Relaxed structures: P3121 Te(10-10) on P63/mmc MoSe2(0001)

3 cells of Te(10-10) on 8 of MoSe2(0001), with [0001] along [1-100]; the film is strained by −1.2% and −3.6% in the plane and +4.0% along its normal. The learned potential PET-MAD placed the film on the substrate, for up to three pairs of terminations. DFT then relaxed up to 6 Å on each side of the interface, with the rest of the substrate held and the rest of the film rigid, and the same atoms of each slab alone.

The strained slab of P3121 Te(10-10) alone (Te54), relaxed in r2SCAN+rVV10:
54
Lattice="0 5.733 0 -13.2399 0 0 0 0 35.84" pbc="T T F"
Te -11.136 3.575 6.757
Te -6.723 3.575 6.757
Te -2.31 3.575 6.757
Te -9.393 5.537 7.751
Te -4.98 5.537 7.751
Te -0.567 5.537 7.751
Te -11.188 1.723 8.833
Te -6.774 1.723 8.833
Te -2.361 1.723 8.833
Te -9.006 3.768 10.828
Te -4.592 3.768 10.828
Te -0.179 3.768 10.828
Te -11.649 5.726 11.884
Te -7.236 5.726 11.884
Te -2.823 5.726 11.884
Te -9.029 1.91 12.948
Te -4.615 1.91 12.948
Te -0.202 1.91 12.948
Te -11.248 3.81 14.848
Te -6.834 3.81 14.848
Te -2.421 3.81 14.848
Te -9.443 5.726 15.908
Te -5.029 5.726 15.908
Te -0.616 5.726 15.908
Te -11.235 1.91 16.972
Te -6.822 1.91 16.972
Te -2.409 1.91 16.972
Te -9.041 3.81 18.872
Te -4.628 3.81 18.872
Te -0.214 3.81 18.872
Te -11.649 5.726 19.931
Te -7.236 5.726 19.931
Te -2.823 5.726 19.931
Te -9.029 1.91 20.995
Te -4.615 1.91 20.995
Te -0.202 1.91 20.995
Te -11.248 3.81 22.896
Te -6.834 3.81 22.896
Te -2.421 3.81 22.896
Te -9.443 5.726 23.955
Te -5.029 5.726 23.955
Te -0.616 5.726 23.955
Te -11.217 1.948 25.017
Te -6.804 1.948 25.017
Te -2.391 1.948 25.017
Te -8.989 4.025 27.025
Te -4.576 4.025 27.025
Te -0.162 4.025 27.025
Te -11.609 0.217 28.164
Te -7.196 0.217 28.164
Te -2.782 0.217 28.164
Te -8.934 2.176 29.135
Te -4.521 2.176 29.135
Te -0.108 2.176 29.135
